Relaxed crystal structures

MnO (P4/nmm), relaxed in r2SCAN+U+rVV10:
{"group": "P4/nmm", "origin": 1, "cell": {"a": 3.889, "c": 3.116}, "sites": [["Mn", "2a", 0, 0, 0], ["O", "2c", 0, 0.5, 0.2457]]}

Pb2MnO3 (Pmmn), relaxed in r2SCAN+U+rVV10:
{"group": "Pmmn", "origin": 2, "cell": {"a": 3.81, "b": 4.047, "c": 13.856}, "sites": [["Pb", "2a", 0.25, 0.25, 0.0977], ["Pb", "2a", 0.25, 0.25, 0.7288], ["Mn", "2b", 0.25, 0.75, 0.4752], ["O", "2a", 0.25, 0.25, 0.4553], ["O", "2b", 0.25, 0.75, 0.1797], ["O", "2b", 0.25, 0.75, 0.8109]]}

MnFe2O4 (R-3m), relaxed in r2SCAN+U+rVV10:
{"group": "R-3m", "cell": {"a": 3.178, "c": 28.787}, "sites": [["Mn", "3a", 0, 0, 0], ["Fe", "6c", 0, 0, 0.4356], ["O", "6c", 0, 0, 0.372], ["O", "6c", 0, 0, 0.2125]]}

MnFe2O4 (P-3m1), relaxed in r2SCAN+U+rVV10:
{"group": "P-3m1", "cell": {"a": 3.262, "c": 8.631}, "sites": [["Mn", "1a", 0, 0, 0], ["Fe", "2d", "1/3", "2/3", 0.3369], ["O", "2d", "1/3", "2/3", 0.1248], ["O", "2d", "1/3", "2/3", 0.6124]]}

Mn2Fe2O5 (P3m1), relaxed in r2SCAN+U+rVV10:
{"group": "P3m1", "cell": {"a": 3.188, "c": 11.731}, "sites": [["O", "1c", "2/3", "1/3", 0], ["Fe", "1a", 0, 0, 0.0415], ["O", "1a", 0, 0, 0.1987], ["Mn", "1b", "1/3", "2/3", 0.2899], ["O", "1c", "2/3", "1/3", 0.3999], ["Mn", "1a", 0, 0, 0.5069], ["O", "1b", "1/3", "2/3", 0.5996], ["Fe", "1b", "1/3", "2/3", 0.756], ["O", "1a", 0, 0, 0.801]]}

MnFe2O4 (P3m1), relaxed in r2SCAN+U+rVV10:
{"group": "P3m1", "cell": {"a": 3.201, "c": 9.175}, "sites": [["O", "1c", "2/3", "1/3", 0], ["Fe", "1a", 0, 0, 0.058], ["O", "1a", 0, 0, 0.2569], ["Mn", "1b", "1/3", "2/3", 0.3784], ["O", "1c", "2/3", "1/3", 0.4965], ["Fe", "1c", "2/3", "1/3", 0.6971], ["O", "1b", "1/3", "2/3", 0.748]]}

MnFe2O4 (R-3m), relaxed in r2SCAN+U+rVV10:
{"group": "R-3m", "cell": {"a": 3.266, "c": 25.828}, "sites": [["Mn", "3a", 0, 0, 0], ["Fe", "6c", 0, 0, 0.221], ["O", "6c", 0, 0, 0.2919], ["O", "6c", 0, 0, 0.1291]]}

MnFe2O4 (R3m), relaxed in r2SCAN+U+rVV10:
{"group": "R3m", "cell": {"a": 3.228, "c": 53.53}, "sites": [["O", "3a", 0, 0, 0.3333], ["Fe", "3a", 0, 0, 0.0095], ["O", "3a", 0, 0, 0.0436], ["Mn", "3a", 0, 0, 0.7308], ["O", "3a", 0, 0, 0.4176], ["Fe", "3a", 0, 0, 0.4519], ["O", "3a", 0, 0, 0.7934], ["O", "3a", 0, 0, 0.4975], ["Fe", "3a", 0, 0, 0.8397], ["O", "3a", 0, 0, 0.8739], ["Mn", "3a", 0, 0, 0.561], ["O", "3a", 0, 0, 0.2478], ["Fe", "3a", 0, 0, 0.2821], ["O", "3a", 0, 0, 0.6239]]}

MnFe2O4 (P3m1), relaxed in r2SCAN+U+rVV10:
{"group": "P3m1", "cell": {"a": 3.228, "c": 17.842}, "sites": [["O", "1b", "1/3", "2/3", 0], ["Fe", "1a", 0, 0, 0.028], ["O", "1a", 0, 0, 0.1304], ["Mn", "1b", "1/3", "2/3", 0.1918], ["O", "1c", "2/3", "1/3", 0.2524], ["Fe", "1c", "2/3", "1/3", 0.3554], ["O", "1a", 0, 0, 0.3803], ["O", "1c", "2/3", "1/3", 0.4921], ["Fe", "1a", 0, 0, 0.5187], ["O", "1a", 0, 0, 0.6212], ["Mn", "1c", "2/3", "1/3", 0.6826], ["O", "1b", "1/3", "2/3", 0.7429], ["Fe", "1b", "1/3", "2/3", 0.8459], ["O", "1c", "2/3", "1/3", 0.8715]]}

MnFe2O4 (P3m1), relaxed in r2SCAN+U:
{"group": "P3m1", "cell": {"a": 3.231, "c": 18.088}, "sites": [["O", "1b", "1/3", "2/3", 0], ["Fe", "1a", 0, 0, 0.0277], ["O", "1a", 0, 0, 0.1289], ["Mn", "1b", "1/3", "2/3", 0.1898], ["O", "1c", "2/3", "1/3", 0.2502], ["Fe", "1c", "2/3", "1/3", 0.3517], ["O", "1a", 0, 0, 0.3769], ["O", "1c", "2/3", "1/3", 0.4899], ["Fe", "1a", 0, 0, 0.5162], ["O", "1a", 0, 0, 0.6175], ["Mn", "1c", "2/3", "1/3", 0.6783], ["O", "1b", "1/3", "2/3", 0.7385], ["Fe", "1b", "1/3", "2/3", 0.84], ["O", "1c", "2/3", "1/3", 0.866]]}
